Relaxed structures: amorphous In19Se54Te27

A learned potential made each cell by melting and quenching, and DFT then relaxed it at 0 K.

A cell of the glass, with its volume free (In20Se56Te28), relaxed in r2SCAN+rVV10:
104
Lattice="14.6808 0 0 0 14.6808 0 0 0 14.6808" pbc="T T T"
Te 9.131 3.683 0.353
In 10.376 8.626 0.374
Se 9.519 11.155 0.389
Te 3.562 7.891 0.796
Se 12.254 13.89 1.01
Te 9.924 0.331 1.095
Se 0.941 5.418 1.147
In 14.084 7.583 1.305
Te 4.545 3.35 1.425
Te 3.74 11.924 1.375
Te 3.88 0.621 1.534
Se 12.656 9.804 1.491
Se 5.631 8.849 1.944
Se 12.501 3.266 2.129
Te 6.431 14.422 2.257
Te 10.341 5.459 2.711
Te 8.519 10.991 2.707
Se 9.374 7.915 2.77
Te 6.208 6.563 3.04
Se 1.657 8.981 2.973
Te 0.944 11.473 3.071
In 12.93 0.845 3.209
In 14.622 4.236 3.442
Se 10.121 0.631 3.61
Se 0.815 1.684 3.557
Te 7.768 2.649 3.779
Se 5.273 3.59 3.864
Se 13.109 6.831 3.875
Se 10.415 11.361 4.285
Se 1.937 5.616 4.553
In 11.415 8.926 4.552
Se 4.802 11.405 4.673
Se 13.099 13.348 4.718
Te 5.993 13.652 4.921
Te 8.94 5.005 5.066
In 0.437 8 5.125
Se 5.162 7.446 5.213
Te 2.359 12.208 5.373
Se 7.733 1.407 6.029
Se 13.501 9.959 5.963
In 1.128 1.206 6.084
Se 13.185 4.126 6.143
Se 3.612 2.034 6.486
Se 5.486 5.482 6.478
Se 10.562 7.2 6.501
Te 11.181 2.498 6.633
Se 14.536 13.647 6.563
In 2.746 4.545 6.749
Se 7.318 9.792 6.685
Se 10.077 13.507 7.234
Se 0.157 3.24 7.543
Se 1.698 7.855 7.484
Se 7.406 3.113 7.8
Te 8.592 8.038 7.946
In 8.194 11.806 8.166
Se 14.534 6.684 8.347
In 12.906 8.752 8.308
Se 2.831 13.979 8.26
Se 6.304 13.69 8.375
Se 10.649 10.269 8.471
Se 11.669 12.411 8.475
Te 1.838 10.37 8.922
Te 11.973 1.316 9.091
In 5.357 6.133 9.089
In 3.267 1.821 9.169
Se 5.044 8.704 9.435
In 7.435 1.104 9.498
Te 2.931 4.781 9.54
Se 11.4 5.209 9.467
Se 14.218 10.479 9.936
Se 7.449 5.025 10.152
Se 11.489 7.375 10.443
Te 2.832 12.781 10.517
Se 8.111 11.194 10.714
Se 1.076 1.541 10.784
In 12.822 3.464 10.815
Se 5.224 1.487 10.922
Te 2.954 8.584 10.939
In 5.766 12.402 10.855
Se 9.417 1.559 11.18
Se 13.212 13.955 11.248
Te 10.861 12.902 11.559
Se 0.062 4.893 11.93
In 6.194 3.766 12.04
Se 11.52 10.481 12.116
In 13.288 7.003 12.32
Se 5.133 10.307 12.806
Te 2.547 1.336 12.88
Se 3.894 4.555 13.009
Te 4.667 7.037 13.04
Se 5.911 13.962 13.025
Se 7.982 2.068 13.18
Se 11.945 2.564 13.156
Se 8.772 7.605 13.165
Se 0.387 8.566 13.379
In 13.443 0.388 13.593
Te 2.603 11.372 13.555
In 13.526 10.664 13.821
In 13.833 4.043 14.384
Te 7.473 5.869 14.444
Se 0.349 12.677 14.351
Te 6.227 11.919 14.503
Se 12.026 6.359 14.617
Se 0.757 1.757 14.671

A cell of the glass, with its volume free (In18Se52Te26), relaxed in r2SCAN+rVV10:
96
Lattice="14.3198 0 0 0 14.3198 0 0 0 14.3198" pbc="T T T"
Te 13.498 9.206 0.273
In 6.049 7.344 0.664
In 13.002 13.73 0.665
Se 10.928 0.979 0.774
In 7.09 1.015 0.943
Se 0.367 7.06 0.941
Se 3.938 8.829 0.922
Se 4.504 1.515 0.954
Se 7.957 3.514 1.033
Te 10.857 8.071 1.071
Se 0.782 1.62 2.016
In 5.317 4.003 2.127
Se 7.815 9.932 2.09
In 5.24 10.954 2.166
Se 2.919 12.442 2.179
Te 13.422 3.622 2.356
Se 2.795 4.991 2.645
Te 11.087 11.353 2.736
Se 12.064 6.462 2.88
Se 13.363 12.53 2.975
Se 8.122 14.101 2.987
Te 9.448 3.337 3.139
Se 6.297 6.411 3.071
In 3.72 7.469 3.292
In 4.13 0.409 3.356
Te 9.594 6.033 3.518
Te 0.999 8.508 3.83
Se 6.187 13.036 3.821
Se 1.724 1.369 4.174
In 2.332 10.931 4.241
Se 5.471 2.607 4.44
Se 4.719 9.715 4.575
Se 12.277 0.753 4.693
Se 11.347 9.774 4.722
In 3.177 3.858 5.056
Se 0.281 5.002 5.175
Se 11.322 2.666 5.692
Se 7.587 10.233 5.809
Se 8.093 8.004 5.991
Se 2.593 12.929 5.962
Te 9.944 11.494 6.082
Se 3.912 6.29 6.241
In 1.394 7.168 6.515
Se 12.761 13.806 6.615
Se 11.107 5.725 6.787
Se 12.453 7.65 6.894
Te 13.228 3.927 6.994
Te 4.277 11.531 7.3
Se 7.581 13.4 7.343
Te 0.453 1.123 7.357
Se 0.882 9.541 7.432
Se 8.434 1.277 7.521
Se 2.94 2.746 7.462
Se 7.992 4.544 7.544
In 7.009 7.064 8.249
Se 4.825 8.847 8.489
Se 10.848 11.306 8.454
In 3.339 5.048 8.63
In 11.165 8.732 8.859
Te 10.538 1.284 8.988
Se 0.949 6.003 9.051
In 9.916 5.038 9.395
Se 0.766 12.182 9.391
Se 5.361 1.394 9.586
In 6.708 3.561 9.617
Se 13.962 1.828 9.682
Te 3.27 12.588 9.685
Se 7.296 13.094 9.716
In 0.788 8.571 9.802
Se 9.107 7.528 9.95
Se 5.38 5.802 10.1
Te 8.03 10.672 10.056
Se 12.213 4.589 10.447
Te 5.421 9.86 10.712
Se 12.714 8.988 10.975
In 13.932 13.884 11.016
Te 2.484 3.316 11.545
Se 8.486 3.889 11.521
Te 11.279 12.995 11.454
Te 9.825 1.586 11.72
Se 2.387 8.887 11.86
Te 4.711 1.618 12.044
In 12.324 6.604 12.026
Te 7.503 13.958 12.807
Se 7.406 8.162 12.926
Te 1.237 10.868 12.925
Te 3.166 13.005 13.156
Se 0.575 0.189 13.338
Te 2.993 5.46 13.253
Se 14.312 5.55 13.41
Te 5.709 11.796 13.533
Se 10.266 6.383 13.627
Se 11.71 11.783 13.667
Se 5.469 4.979 13.793
Te 8.613 10.127 14.023
Te 12.259 3.043 14.282

A cell of the glass, with its volume free (In20Se56Te28), relaxed in r2SCAN+rVV10:
104
Lattice="14.685 0 0 0 14.685 0 0 0 14.685" pbc="T T T"
In 13.727 12.345 0.067
Se 8.524 10.493 0.271
Te 8.045 0.566 0.399
Se 7.9 4.769 0.389
Te 10.722 5.632 0.377
Se 11.124 3.016 0.55
Se 2.744 7.257 0.601
Se 1.309 10.914 0.677
Se 0.27 14.676 0.727
Se 1.852 3.34 0.895
Se 5.71 3.819 1.154
In 2.463 13.32 1.465
Te 10.237 13.491 1.479
Se 4.729 11.281 1.643
Se 14.505 4.637 1.779
In 4.673 6.109 1.901
Se 4.122 0.6 2.076
Se 6.594 7.836 2.342
Se 12.407 11.874 2.383
Te 9.316 2.743 2.464
Se 12.997 1.249 2.74
Se 13.682 8.537 2.67
Se 10.718 6.145 2.844
In 1.03 6.909 2.764
In 8.166 6.174 3.605
In 0.609 10.324 3.637
Te 6.363 11.192 3.605
Se 2.846 8.878 3.723
Se 7.157 13.589 3.752
In 13.74 13.633 3.785
In 14.669 3.38 4.047
Se 1.522 12.763 3.984
Te 10.383 9.274 4.111
Te 4.958 0.056 4.398
Te 11.006 1.318 4.391
Se 3.983 5.757 4.441
Te 4.875 3.368 4.548
Se 1.713 1.697 4.853
Se 7.489 3.92 4.863
Se 1.03 5.777 5.247
Se 10.18 11.44 5.439
Se 8.837 7.827 5.582
Se 12.47 3.733 5.676
Te 13.407 6.495 6.133
Se 12.797 13.958 6.167
Se 5.4 8.307 6.305
Te 2.927 9.085 6.33
Se 14.534 10.158 6.265
In 0.225 0.709 6.733
Te 9.732 5.042 6.789
Se 7.166 11.992 6.96
In 12.014 10.665 7.088
Te 4.827 2.962 7.419
Te 4.878 13.138 7.448
Se 7.809 1.041 7.464
Se 13.435 2.775 7.624
Se 7.655 5.841 8.043
Te 6.735 9.704 8.005
Te 2.42 3.886 8.085
Te 9.791 2.542 8.155
Se 11.112 8.442 8.209
In 0.774 11.79 8.177
Se 1.848 14.131 8.331
Te 14.051 5.896 8.776
Se 2.55 10.107 9.283
Se 13.049 11.623 9.331
Te 2.795 6.335 9.568
Se 5.27 7.035 9.694
Te 13.173 8.37 9.713
In 7.694 0.075 9.935
Se 9.613 12.887 10.039
Se 5.319 13.355 9.981
Se 14.386 1.33 10.11
In 8.167 4.298 10.097
Te 11.975 14.041 10.089
In 5.016 10.634 10.242
Se 7.782 10.212 11.038
Te 12.733 3.005 11.152
Se 10.653 1.509 11.337
Se 7.023 2.235 11.361
Se 6.492 6.212 11.631
Te 8.76 7.869 11.581
Se 1.077 9.148 11.593
Se 10.034 4.919 11.881
Te 3.69 4.223 11.953
Se 11.166 9.767 12.019
Se 3.026 0.626 12.212
Se 14.584 12.645 12.161
In 9.506 11.853 12.616
Se 4.514 9.939 12.739
In 0.433 0.481 12.764
In 2.112 11.277 12.844
Se 14.176 5.951 12.963
Se 7.366 13.578 13.025
In 8.982 2.809 13.315
Se 13.881 2.771 13.394
Se 3.646 13.419 13.488
In 1.878 5.215 13.784
Te 14.656 8.313 13.81
Se 11.312 13.509 13.837
Te 4.259 2.381 14.031
In 6.169 11.474 14.144
Te 12.107 9.404 14.346
Te 7.938 7.995 14.479

A cell of the glass, with its volume free (In18Se52Te26), relaxed in r2SCAN+rVV10:
96
Lattice="14.33 0 0 0 14.33 0 0 0 14.33" pbc="T T T"
Se 14.09 0.66 0.148
Se 8.116 11.973 0.111
Se 1.988 8.875 0.556
In 1.946 13.56 0.827
In 10.154 10.462 0.901
Se 10.392 0.795 1.328
Te 0.575 2.793 1.392
Se 6.431 0.504 1.469
Se 2.095 5.628 1.519
Se 4.76 11.559 1.629
Te 4.493 4.669 1.678
Te 14.031 8.112 1.651
Se 8.253 8.686 1.799
In 12.438 13.389 1.822
Se 6.991 2.724 1.88
Se 12.242 5.797 2.336
Se 0.57 11.874 2.357
In 8.675 13.38 2.402
Te 9.769 5.093 2.817
Se 4.533 8.05 2.931
Se 2.78 0.655 2.975
In 2.837 10.216 2.977
In 6.427 10.051 3.128
Se 10.782 11.632 3.183
Se 13.015 2.714 3.409
In 4.843 13.457 3.599
Se 13.091 0.458 4.084
In 9.087 7.654 4.129
Te 0.658 8.713 4.296
Se 7.187 12.475 4.388
In 1.219 13.363 4.571
Te 8.788 1.244 4.76
Se 1.841 6.553 4.881
Te 10.606 3.382 5.069
Se 5.891 4.744 5.113
Te 11.422 8.902 5.052
Se 3.33 11.734 5.188
In 5.175 7.241 5.319
Se 7.177 8.938 5.469
Te 5.416 1.201 5.971
Se 12.37 6.652 5.963
Se 13.531 12.13 6.185
Te 2.785 2.369 6.554
Se 1.322 0.429 6.945
Te 7.691 4.264 6.979
Te 9.98 14.052 7.049
In 0.654 6.281 7.175
Se 8.656 6.596 7.253
Se 8.223 11.395 7.441
Te 11.707 1.859 7.528
Se 3.923 7.964 7.554
Te 5.017 13.415 7.683
Te 0.708 11.228 7.945
In 11.13 5.678 8.085
Te 9.993 9.748 8.136
Se 13.667 4.361 8.316
Se 3.157 5.837 8.309
Se 10.111 3.333 8.924
Se 13.329 9.409 9.011
Se 3.271 2.936 9.097
Te 5.696 9.315 9.245
Se 0.847 7.917 9.276
Se 11.091 12.786 9.491
Se 6.248 0.196 9.601
In 8.339 12.981 9.628
Te 6.414 4.337 9.712
Se 3.801 10.938 9.767
Se 11.531 7.316 10.089
Se 3.045 1.091 10.498
In 13.744 5.903 10.593
Te 0.41 12.443 10.571
Te 7.677 6.577 10.718
Se 11.395 0.424 10.796
Te 0.483 0.823 10.78
Te 9.32 9.443 10.935
Se 7.291 10.926 11.107
Se 9.15 0.683 11.562
Se 3.659 6.602 11.569
Se 0.427 3.773 11.834
Se 10.405 4.878 12.104
Te 5.931 2.767 12.416
In 3.485 11.07 12.39
Te 5.569 7.132 13.084
In 1.987 5.422 13.206
Se 13.978 6.842 13.208
Se 1.117 10.346 13.229
Se 3.664 13.547 13.211
Se 11.103 3.17 13.556
Se 11.126 8.58 13.619
In 9.994 13.589 13.58
Te 9.421 6.715 13.702
Se 5.282 9.545 13.766
Se 12.069 12.014 13.794
Te 3.666 2.848 14.081
Se 7.799 3.46 14.115
In 13.119 4.584 14.306

A cell of the glass, with its volume free (In20Se56Te28), relaxed in r2SCAN+rVV10:
104
Lattice="14.6626 0 0 0 14.6626 0 0 0 14.6626" pbc="T T T"
In 11.572 5.242 0.042
Te 11.371 13.196 0.063
Se 4.879 14.08 0.318
Se 14.208 5.786 0.777
Te 11.817 1.014 1.287
In 2.759 2.086 1.334
Te 5.399 4.807 1.287
In 8.687 7.896 1.395
Se 11.238 7.669 1.513
Te 4.51 11.685 1.453
Se 7.731 13.387 1.497
Se 14.352 1.507 1.58
Te 0.74 8.913 1.812
Se 4.858 8.721 2.023
Se 5.273 2.467 2.118
Se 1.19 11.394 2.393
Se 11.36 3.989 2.513
Te 3.172 6.035 2.574
In 14.075 3.929 2.809
Se 7.78 9.955 2.824
Se 2.017 0.042 3.103
Se 8.178 6.037 3.266
Te 13.585 12.319 3.337
Se 2.093 3.834 3.378
Se 9.941 10.868 3.405
In 8.601 0.008 3.504
Te 4.304 13.685 3.614
Se 11.283 0.005 3.697
In 10.823 6.281 3.825
Se 8.352 2.528 4.181
Se 13.645 6.449 4.452
Te 4.485 8.479 4.533
Te 0.544 8.419 4.606
In 7.335 7.995 4.72
Se 10.896 9.323 4.891
In 10.963 2.628 5.062
Se 13.624 2.746 5.226
Te 0.142 13.763 5.359
Se 5.432 10.733 5.616
Se 4.799 1.775 5.819
Se 7.69 13.619 5.808
Te 3.319 12.132 5.914
Te 4.696 4.351 6.207
Se 10.666 5.18 6.256
In 7.556 1.587 6.514
Se 7.121 4.942 6.7
Te 10.221 13.545 6.683
In 13.292 4.871 6.801
Se 1.286 5.09 7.181
Se 8.009 8.125 7.176
Te 9.848 9.939 7.153
Se 13.114 10.703 7.287
Se 10.37 1.351 7.377
Se 13.211 13.043 7.43
Se 1.4 1.399 7.545
Se 4.249 7.403 7.818
Te 1.706 7.64 7.891
Te 2.054 10.77 8.29
In 4.19 1.606 8.401
Se 12.463 7.435 8.434
Se 6.887 1.658 9.041
Te 6.382 11.053 9.047
Se 12.918 3.459 9.103
In 7.245 4.232 9.207
In 0.92 3.597 9.448
Te 1.138 14.452 9.508
Te 13.575 9.445 9.643
Se 3.533 3.586 10.003
Se 9.743 4.715 10.046
Se 7.361 13.08 9.977
Se 3.656 14.232 10.1
Se 10.915 12.25 10.266
In 4.852 7.713 10.412
In 12.556 5.714 10.461
Se 7.296 9.012 10.462
Te 3.638 10.599 10.514
Se 0.478 5.751 11.149
Se 6.23 5.439 11.242
Te 12.48 14.076 11.221
Se 9.918 0.55 11.286
Se 0.643 1.472 11.398
Se 14.618 12.277 11.377
Te 11.058 10.119 11.623
In 10.315 2.948 11.963
In 3.412 1.792 12.055
In 8.696 5.97 12.263
Se 6.056 1.513 12.448
Se 11.302 6.915 12.511
Te 6.01 13.627 12.457
Se 3.552 7.06 12.612
Se 14.483 8.276 12.634
In 7.251 9.793 13.023
Te 2.344 9.191 13.101
Se 12.611 3.081 13.312
In 0.28 4.371 13.366
Se 4.902 10.737 13.479
Se 9.574 10.602 13.787
Se 2.73 3.733 13.86
Te 0.478 12.141 13.907
Se 9.09 4.058 14.038
Se 7.184 7.375 14.046
Te 9.066 14.523 14.139
Se 2.715 14.651 14.123
Te 13.381 9.966 14.267
